Relaxed structures: P4/mmm MnPt(101) on P63/mmc Mg(0001)

1 cell of MnPt(101) on 3 of Mg(0001), with [11-1] along [1-100]; the film is strained by +2.1% and −3.7% in the plane and +0.9% along its normal. The learned potential PET-MAD placed the film on the substrate, for up to three pairs of terminations. DFT then relaxed up to 6 Å on each side of the interface, with the rest of the substrate held and the rest of the film rigid, and the same atoms of each slab alone.

The interface (15 Mg, 12 Mn and 12 Pt atoms), relaxed in r2SCAN+rVV10:
39
Lattice="0 5.4417 0 -4.7126 -2.7208 0 0 0 38.4" pbc="T T F"
Mg -3.142 -1.814 7.177
Mg -1.571 0.907 7.177
Mg 0 3.628 7.177
Mg -4.711 -0.908 9.794
Mg -3.14 1.813 9.794
Mg -1.57 4.534 9.794
Mg -3.142 -1.814 12.391
Mg -1.571 0.907 12.391
Mg 0 3.628 12.391
Mg -3.158 1.82 14.946
Mg -1.578 -0.902 14.951
Mg -0.015 1.821 14.951
Mg -3.11 -1.78 17.543
Mg -1.586 0.86 17.526
Mg -0.015 3.637 17.505
Pt -3.656 2.848 19.928
Mn -3.571 0.184 19.977
Pt -1.216 1.633 19.952
Mn -1.283 4.307 19.963
Mn -4.474 -1.325 22.172
Pt -2.125 0.05 22.212
Pt -4.499 1.383 22.218
Mn -2.145 2.772 22.172
Pt -2.99 -1.444 24.436
Mn -0.63 -0.084 24.45
Mn -2.991 1.279 24.449
Pt -0.639 2.628 24.437
Mn -3.841 -0.197 26.68
Pt -1.485 1.163 26.68
Pt -3.841 2.523 26.68
Mn -1.485 3.884 26.68
Pt -2.368 -0.367 28.933
Mn -0.012 0.994 28.933
Mn -2.368 2.354 28.933
Pt -0.012 3.714 28.933
Mn -3.251 0.824 31.187
Pt -0.895 2.184 31.187
Pt -3.251 3.545 31.187
Mn -0.895 4.905 31.187

The strained slab of P4/mmm MnPt(101) alone (12 Mn and 12 Pt atoms), relaxed in r2SCAN+rVV10:
24
Lattice="0 5.4417 0 -4.7126 -2.7208 0 0 0 25.6" pbc="T T F"
Mn -3.647 0.145 7.144
Mn -1.291 4.226 7.144
Pt -1.277 1.529 7.265
Pt -3.634 2.89 7.265
Mn -4.551 -1.42 9.431
Mn -2.195 2.661 9.431
Pt -2.204 -0.075 9.458
Pt -4.56 1.285 9.458
Pt -3.04 -1.525 11.699
Mn -0.682 -0.161 11.682
Mn -3.038 1.2 11.682
Pt -0.684 2.556 11.699
Mn -3.889 -0.275 13.927
Pt -1.533 1.085 13.927
Pt -3.889 2.446 13.927
Mn -1.533 3.806 13.927
Pt -2.417 -0.445 16.18
Mn -0.06 0.916 16.18
Mn -2.417 2.276 16.18
Pt -0.06 3.637 16.18
Mn -3.3 0.746 18.434
Pt -0.944 2.107 18.434
Pt -3.3 3.467 18.434
Mn -0.944 4.828 18.434
